Relaxed point defects in Ni7Pt3 (Pmm2)

Each is one defect in a periodic cell, named by the atoms that it adds and removes. Nearby atoms may have rearranged, and its site needn't be the most stable one. Unless it was free, the lattice is the bulk crystal's, which may come from another functional.

One interstitial H atom (HNi42Pt18, net moment 38.9 μB), relaxed in r2SCAN with the lattice free:
61
Lattice="0 -6.9856 0 -7.9021 -6.9856 0 0 10.4785 -13.2696" pbc="T T T"
Ni -5.271 0.034 -13.263
Ni -5.271 3.452 -13.263
Ni -2.623 3.481 -13.263
Ni -0.016 3.481 -13.263
H -5.271 5.236 -13.256
Ni -2.623 6.99 -13.263
Ni -0.016 6.99 -13.263
Ni -6.621 -1.75 -12.03
Ni -6.597 1.743 -12.043
Ni -3.945 1.743 -12.043
Ni -1.32 1.743 -12.044
Ni -3.92 5.236 -12.03
Ni -1.32 5.236 -12.047
Ni -5.271 0.004 -10.858
Ni -2.633 0 -10.865
Ni -5.271 3.482 -10.858
Ni -2.633 3.486 -10.865
Ni -0.006 3.486 -10.865
Ni -0.006 6.985 -10.865
Ni -6.588 -1.75 -9.634
Ni -3.954 -1.75 -9.634
Ni -6.591 1.743 -9.638
Ni -3.951 1.743 -9.638
Ni -1.32 1.743 -9.637
Ni -1.32 5.236 -9.639
Ni -5.271 -3.497 -8.445
Ni -5.271 -0.002 -8.445
Ni -2.636 -0.004 -8.445
Ni -0.004 -0.004 -8.445
Ni -2.636 3.489 -8.445
Ni -0.004 3.489 -8.445
Pt -6.588 -5.243 -7.07
Pt -6.588 -1.75 -7.071
Pt -3.953 -1.75 -7.071
Pt -1.32 -1.75 -7.07
Pt -3.954 1.743 -7.07
Pt -1.32 1.743 -7.068
Ni -5.271 -6.988 -5.661
Ni -5.271 -3.498 -5.661
Ni -2.637 -3.496 -5.661
Ni -2.637 -0.003 -5.661
Ni -0.002 -0.003 -5.661
Ni -0.002 3.489 -5.661
Pt -6.589 -8.736 -4.273
Pt -6.588 -5.243 -4.264
Pt -3.954 -5.243 -4.264
Pt -3.953 -1.75 -4.273
Pt -1.32 -1.75 -4.263
Pt -1.32 1.743 -4.268
Pt -5.271 -6.998 -2.582
Pt -2.637 -6.991 -2.571
Pt -5.271 -3.488 -2.582
Pt -2.637 -3.494 -2.571
Pt -0.003 -3.494 -2.571
Pt -0.003 -0.006 -2.571
Ni -6.595 -8.736 -1.21
Ni -3.947 -8.736 -1.21
Ni -6.613 -5.243 -1.225
Ni -3.929 -5.243 -1.225
Ni -1.32 -5.243 -1.207
Ni -1.32 -1.75 -1.21

One interstitial O atom (Ni56OPt24, net moment 53.5 μB), relaxed in r2SCAN with the lattice free:
81
Lattice="-5.2901 -7.0462 0.0024 0 14.0923 -0.0047 0 -7.0419 -13.2201" pbc="T T T"
O -5.289 -13.016 -11.995
Ni -3.973 -8.816 -12.008
Ni -4.028 -5.263 -12.011
Ni -1.616 -5.161 -12.018
Ni -3.941 -1.757 -12.011
Ni -1.314 -1.77 -12.011
Ni -1.26 1.783 -12.013
Ni -3.672 1.886 -12.02
Ni -1.346 5.289 -12.013
Ni -5.289 -10.537 -10.817
Ni -5.289 -7.054 -10.82
Ni -2.698 -7.057 -10.819
Ni -5.289 -3.48 -10.821
Ni -2.709 -3.477 -10.798
Ni -2.589 -0.011 -10.822
Ni -2.579 3.569 -10.801
Ni -5.289 -0.134 -10.653
Ni -3.971 -8.834 -9.594
Ni -3.983 -5.292 -9.601
Ni -1.381 -5.277 -9.57
Ni -3.941 -1.78 -9.565
Ni -1.317 -1.787 -9.596
Ni -3.906 1.77 -9.572
Ni -1.304 1.754 -9.603
Ni -1.346 5.266 -9.567
Ni -5.289 -10.59 -8.402
Ni -5.289 -7.055 -8.401
Ni -2.645 -7.055 -8.396
Ni -5.289 -3.524 -8.396
Ni -2.65 -3.528 -8.383
Ni -2.642 -0.009 -8.398
Ni -2.637 3.518 -8.385
Ni -5.289 0.002 -8.338
Pt -3.969 -8.807 -7.033
Pt -3.968 -5.289 -7.04
Pt -1.323 -5.278 -7.024
Pt -3.963 -1.766 -7.017
Pt -1.318 -1.76 -7.035
Pt -3.965 1.769 -7.026
Pt -1.32 1.758 -7.042
Pt -1.325 5.28 -7.019
Ni -5.289 -7.053 -5.633
Ni -5.289 -3.528 -5.635
Ni -2.645 -3.527 -5.633
Ni -5.289 -0.005 -5.628
Ni -2.642 -0.007 -5.631
Ni -5.289 3.519 -5.634
Ni -2.643 3.52 -5.635
Ni -2.645 7.039 -5.634
Pt -3.965 -5.289 -4.262
Pt -1.323 -1.777 -4.25
Pt -3.966 1.752 -4.252
Pt -1.322 1.757 -4.264
Pt -3.965 5.27 -4.253
Pt -1.321 8.798 -4.255
Pt -3.969 -1.771 -4.241
Pt -1.318 5.275 -4.243
Pt -5.289 -7.035 -2.625
Pt -5.289 -3.544 -2.561
Pt -2.641 -3.532 -2.591
Pt -5.289 -0.003 -2.571
Pt -2.65 -0.003 -2.576
Pt -5.289 3.516 -2.574
Pt -2.646 3.514 -2.593
Pt -2.638 7.044 -2.578
Ni -3.929 -5.283 -1.25
Ni -1.33 -1.766 -1.261
Ni -1.358 1.763 -1.253
Ni -3.957 5.28 -1.264
Ni -3.968 -1.777 -1.232
Ni -3.977 1.76 -1.22
Ni -1.319 5.27 -1.234
Ni -1.31 8.807 -1.222
Ni -5.289 6.927 -0.145
Ni -5.289 -3.49 -0.013
Ni -5.289 -0.017 0
Ni -2.693 -0.03 -0.016
Ni -5.289 3.553 -0.014
Ni -2.705 3.569 -0.027
Ni -2.595 7.016 -0.018
Ni -2.582 10.615 -0.03

One interstitial He atom (HeNi56Pt24, net moment 53.1 μB), relaxed in r2SCAN with the lattice free:
81
Lattice="-5.2818 -7.0501 0 0 14.1001 0 0 -7.0501 -13.1983" pbc="T T T"
He 0 1.763 -12.096
Ni -3.961 -8.806 -12.035
Ni -3.603 -5.288 -12.032
Ni -1.255 -5.288 -12.036
Ni -3.961 -1.77 -12.035
Ni -1.321 -1.755 -12.035
Ni -4.026 1.763 -12.036
Ni -1.679 1.763 -12.032
Ni -1.321 5.28 -12.035
Ni -2.6 -7.09 -10.838
Ni -2.6 -3.485 -10.838
Ni 0 -3.505 -10.847
Ni 0 -0.084 -10.815
Ni -2.681 -0.04 -10.838
Ni -2.681 3.565 -10.838
Ni 0 3.609 -10.815
Ni 0 7.03 -10.847
Ni -3.96 -8.804 -9.613
Ni -3.937 -5.288 -9.624
Ni -1.311 -5.288 -9.628
Ni -3.96 -1.771 -9.613
Ni -1.322 -1.754 -9.613
Ni -3.97 1.763 -9.628
Ni -1.345 1.763 -9.624
Ni -1.322 5.279 -9.613
Ni -2.634 -7.051 -8.426
Ni -2.634 -3.524 -8.426
Ni 0 -3.523 -8.43
Ni -2.648 -0.001 -8.426
Ni 0 0.014 -8.426
Ni -2.648 3.526 -8.426
Ni 0 3.511 -8.426
Ni 0 7.048 -8.43
Pt -3.962 -8.811 -7.063
Pt -3.96 -5.288 -7.069
Pt -1.32 -5.288 -7.072
Pt -3.962 -1.764 -7.063
Pt -1.32 -1.761 -7.063
Pt -3.962 1.763 -7.072
Pt -1.321 1.763 -7.069
Pt -1.32 5.286 -7.063
Ni -2.64 -3.525 -5.668
Ni -2.642 0 -5.668
Ni 0 0 -5.668
Ni -2.642 3.526 -5.668
Ni 0 3.525 -5.668
Ni -2.64 7.05 -5.668
Ni 0 7.045 -5.67
Ni 0 10.58 -5.67
Pt -3.961 -5.288 -4.292
Pt -3.961 -1.764 -4.281
Pt -1.32 -1.761 -4.281
Pt -3.963 1.763 -4.298
Pt -1.321 1.763 -4.292
Pt -3.961 5.289 -4.281
Pt -1.32 5.286 -4.281
Pt -1.319 8.813 -4.298
Pt -2.644 -3.532 -2.621
Pt -2.638 0.007 -2.621
Pt 0 0.011 -2.617
Pt -2.638 3.518 -2.621
Pt 0 3.514 -2.617
Pt -2.644 7.057 -2.621
Pt 0 7.067 -2.619
Pt 0 10.558 -2.619
Ni -3.96 -5.288 -1.259
Ni -3.956 -1.762 -1.291
Ni -1.326 -1.763 -1.291
Ni -3.953 1.763 -1.264
Ni -1.321 1.763 -1.259
Ni -3.956 5.287 -1.291
Ni -1.326 5.288 -1.291
Ni -1.329 8.813 -1.264
Ni -2.675 -3.483 -0.06
Ni -2.607 -0.042 -0.06
Ni 0 -0.021 -0.051
Ni 0 3.546 -0.051
Ni -2.607 3.567 -0.06
Ni 0 6.941 -0.086
Ni -2.675 7.008 -0.06
Ni 0 10.684 -0.086

One interstitial Cu atom (CuNi56Pt24, net moment 53.2 μB), relaxed in r2SCAN with the lattice free:
81
Lattice="-5.2587 -6.9398 0.0018 0 13.8795 0.0001 0.0046 6.9399 -13.6118" pbc="T T T"
Ni -2.643 6.907 -13.586
Ni -0.01 6.947 -13.575
Ni -0.018 10.398 -13.586
Ni -0.01 13.849 -13.575
Ni -2.643 13.89 -13.586
Ni -2.673 10.398 -13.495
Ni -3.949 1.738 -12.364
Ni -3.949 5.179 -12.364
Ni -1.313 5.198 -12.387
Ni -3.963 8.656 -12.351
Ni -3.963 12.14 -12.351
Ni -1.313 15.598 -12.387
Ni -1.338 8.662 -12.335
Ni -1.338 12.135 -12.335
Ni -2.624 3.458 -11.206
Ni -2.646 6.923 -11.183
Ni -0.004 6.944 -11.178
Ni -0.01 10.398 -11.173
Ni -2.646 13.873 -11.183
Ni -0.004 13.852 -11.178
Ni -0.018 17.338 -11.197
Ni -2.643 10.398 -11.132
Ni -3.943 1.726 -9.952
Ni -3.943 5.191 -9.952
Ni -1.324 5.209 -9.984
Ni -1.325 15.588 -9.983
Ni -3.966 8.677 -9.943
Ni -1.326 8.669 -9.935
Ni -3.966 12.12 -9.943
Ni -1.326 12.128 -9.935
Ni -5.232 0.02 -8.763
Ni -2.658 3.458 -8.778
Ni -5.232 6.897 -8.763
Ni -2.67 6.953 -8.758
Ni -2.67 13.844 -8.758
Ni -0.044 17.338 -8.759
Ni -5.239 3.458 -8.737
Ni -2.63 10.398 -8.725
Pt -1.309 5.285 -7.452
Pt -1.309 15.512 -7.452
Pt -1.333 8.668 -7.358
Pt -1.333 12.129 -7.358
Pt -3.95 1.715 -7.304
Pt -3.95 5.202 -7.304
Pt -3.956 8.701 -7.332
Pt -3.956 12.095 -7.332
Ni -2.359 3.458 -6.288
Ni -0.1 6.86 -5.975
Ni -0.1 13.937 -5.975
Ni -2.615 -0.068 -5.948
Ni -0.002 3.458 -5.885
Ni -2.615 6.985 -5.947
Cu -0.106 10.398 -5.89
Ni -2.671 10.398 -5.832
Ni -3.483 3.458 -4.482
Pt -4.01 -1.738 -4.413
Pt -4.046 1.218 -4.405
Pt -1.422 1.775 -4.44
Pt -1.422 5.142 -4.44
Pt -4.046 5.699 -4.405
Pt -1.364 8.632 -4.4
Pt -4.01 8.655 -4.413
Pt -1.364 12.165 -4.4
Pt -2.628 10.398 -2.67
Pt -2.661 -0.06 -2.551
Pt -5.245 3.458 -2.629
Pt -0.006 3.458 -2.644
Pt -2.661 6.977 -2.551
Pt -0.063 6.83 -2.538
Pt -0.063 13.966 -2.538
Pt -2.575 3.458 -2.339
Ni -3.952 -1.794 -1.189
Ni -3.988 1.689 -1.186
Ni -3.988 5.227 -1.186
Ni -3.952 8.711 -1.189
Ni -1.309 8.673 -1.225
Ni -1.309 12.124 -1.225
Ni -1.334 1.71 -1.129
Ni -1.334 5.207 -1.129
Ni -2.618 10.398 -0.013
Ni -0.013 10.398 -0.001

One interstitial Al atom (AlNi56Pt24, net moment 51.9 μB), relaxed in r2SCAN with the lattice free:
81
Lattice="5.3137 -7.1402 0.0068 -0.0001 -14.2805 0.0055 -0.0099 7.1452 -13.1196" pbc="T T T"
Ni 1.368 -8.941 -11.957
Ni 1.361 -5.321 -11.952
Ni 1.368 1.699 -11.973
Ni 4.02 -12.491 -11.938
Ni 3.942 -8.936 -11.95
Ni 4.038 -5.376 -11.943
Ni 1.381 -2.844 -11.93
Ni 4.096 -1.79 -11.914
Ni 1.357 -0.794 -11.909
Ni 2.612 -10.755 -10.768
Ni 0.11 -7.122 -10.769
Ni 2.621 -7.123 -10.751
Ni 0.113 3.517 -10.754
Ni 5.066 -10.782 -10.669
Ni 5.051 -7.094 -10.684
Ni 2.999 -3.659 -10.679
Ni 2.979 0.058 -10.672
Ni 1.364 -8.953 -9.553
Ni 1.359 -5.31 -9.554
Ni 1.37 -1.818 -9.644
Ni 1.375 1.689 -9.56
Ni 4.02 -12.502 -9.473
Ni 3.944 -8.932 -9.54
Ni 4.032 -5.37 -9.476
Ni 4.098 -1.795 -9.531
Ni 2.681 -10.735 -8.344
Ni 0.059 -7.143 -8.345
Ni 2.672 -7.14 -8.338
Ni 0.027 -3.559 -8.325
Ni 2.692 -3.56 -8.332
Ni 0.032 -0.035 -8.333
Ni 2.701 -0.04 -8.324
Ni 0.055 3.544 -8.345
Pt 4.022 -12.491 -6.972
Pt 1.364 -8.956 -7.009
Pt 4.015 -8.912 -6.986
Pt 1.36 -5.366 -6.999
Pt 4.019 -5.347 -6.982
Pt 1.361 -1.804 -7.031
Pt 4.025 -1.777 -6.983
Pt 1.363 1.738 -7.005
Ni 2.694 -14.292 -5.613
Ni 0.034 -10.724 -5.618
Ni 2.697 -10.726 -5.619
Ni 0.035 -7.142 -5.602
Ni 2.692 -7.145 -5.621
Ni 0.036 -3.58 -5.629
Ni 2.688 -3.583 -5.615
Ni 0.031 -0.017 -5.6
Pt 1.373 -12.5 -4.254
Pt 1.365 -8.959 -4.269
Pt 4.007 -16.076 -4.236
Pt 4.04 -12.471 -4.192
Pt 4.029 -8.954 -4.227
Pt 1.364 -5.378 -4.227
Pt 4.017 -5.329 -4.227
Pt 1.361 -1.831 -4.239
Al 0.051 -3.587 -2.797
Pt 0.071 0.056 -2.652
Pt 2.705 -14.277 -2.618
Pt 0.019 -10.672 -2.603
Pt 2.661 -10.735 -2.618
Pt 0.054 -7.223 -2.601
Pt 2.683 -7.164 -2.643
Pt 2.609 -3.589 -2.583
Ni 4.1 -12.488 -1.4
Ni 3.999 -5.35 -1.356
Ni 3.942 -16.076 -1.264
Ni 1.365 -12.47 -1.272
Pt 4.15 -8.993 -1.28
Ni 1.328 -5.417 -1.298
Ni 1.403 -1.784 -1.275
Ni 1.357 -8.946 -1.109
Ni 5.087 -17.93 -0.107
Ni 5.098 -14.221 -0.112
Ni 2.959 -10.881 -0.115
Ni 2.938 -7.041 -0.091
Ni 0.123 -3.67 -0.063
Ni 2.625 -3.632 -0.053
Ni 0.119 -14.232 -0.049
Ni 2.65 -14.249 -0.045
